Relaxed structures: In0.6875Al0.25Ga0.0625As/GaAs0.0625Sb0.9375 on InP(001)

Each layer is strained to the substrate's lattice, and an alloy is one quasirandom cell.

A superlattice of the two layers (Al6As26Ga26In16Sb22), relaxed in r2SCAN:
96
Lattice="8.3226 0 0 0 8.3226 0 0 0 36.8262" pbc="T T T"
In 0.059 4.139 0.736
Ga 4.109 4.138 0.684
In 0.029 0.023 0.779
Al 4.136 0.022 0.763
As 6.126 4.157 2.1
As 6.131 0.003 2.165
As 2.2 0.108 2.274
As 2.209 4.059 2.257
Al 2.16 2.086 3.747
In 6.165 2.099 3.722
In 2.159 6.239 3.733
In 6.154 6.223 3.712
As 0.094 2.09 5.086
As 8.312 6.238 5.171
As 4.068 2.085 5.33
As 4.163 6.24 5.416
In 0.013 0.023 6.709
Al 4.151 0.017 6.725
In 0.015 4.142 6.717
Al 4.149 4.146 6.728
As 2.193 0.001 8.186
As 6.134 0.011 8.163
As 2.194 4.162 8.187
As 6.133 4.152 8.163
In 2.163 2.084 9.766
In 6.161 2.083 9.758
In 2.157 6.239 9.769
In 6.159 6.241 9.762
As 8.321 2.085 11.203
As 0.003 6.237 11.23
As 4.166 2.081 11.462
As 4.15 6.241 11.486
In 0.024 0.015 12.778
Al 4.149 0.014 12.832
In 0.011 4.145 12.794
Ga 4.159 4.146 12.847
As 6.159 -0.001 14.221
As 2.174 0.099 14.301
As 2.169 4.062 14.31
As 6.161 4.161 14.273
Al 2.115 2.075 15.779
In 6.214 2.053 15.828
In 2.112 6.243 15.774
In 6.208 6.269 15.828
As 0.121 2.061 17.253
As 4.041 2.058 17.319
As 0.024 6.261 17.347
As 4.134 6.261 17.417
Ga 0.03 4.14 18.63
Ga 0.106 0.02 18.717
Ga 4.132 4.136 18.68
Ga 4.056 0.02 18.765
As 2.069 0.005 20.237
Sb 6.253 0.026 20.212
Sb 6.254 4.134 20.198
Sb 2.067 4.159 20.252
Ga 2.072 1.983 21.721
Ga 2.074 6.343 21.714
Ga 6.247 2.082 21.805
Ga 6.247 6.24 21.751
Sb 0.018 2.065 23.345
Sb 4.141 2.065 23.335
Sb 0.006 6.258 23.324
Sb 4.153 6.258 23.316
Ga 0.012 4.166 24.902
Ga 4.148 4.166 24.899
Ga 4.165 8.319 24.92
Ga 8.318 8.318 24.922
Sb 6.244 -0.001 26.494
Sb 2.078 4.164 26.492
Sb 6.244 4.162 26.492
Sb 2.078 8.32 26.49
Ga 2.074 2.08 28.065
Ga 6.247 2.067 28.083
Ga 2.074 6.242 28.065
Ga 6.247 6.255 28.083
Sb 4.149 2.062 29.642
Sb 4.148 6.261 29.636
Sb 0.011 2.061 29.671
Sb 0.013 6.262 29.665
Ga 4.166 4.165 31.172
Ga 8.318 4.165 31.213
Ga 0.086 8.318 31.302
Ga 4.076 8.318 31.256
Sb 2.103 4.165 32.747
As 2.106 8.319 32.745
Sb 6.219 4.175 32.775
Sb 6.217 8.31 32.78
Ga 2.123 1.984 34.219
Ga 2.124 6.338 34.234
Ga 6.197 2.081 34.328
Ga 6.196 6.243 34.38
Sb 0.028 2.06 35.758
Sb 0.046 6.263 35.805
Sb 4.129 2.053 35.916
Sb 4.107 6.267 35.964
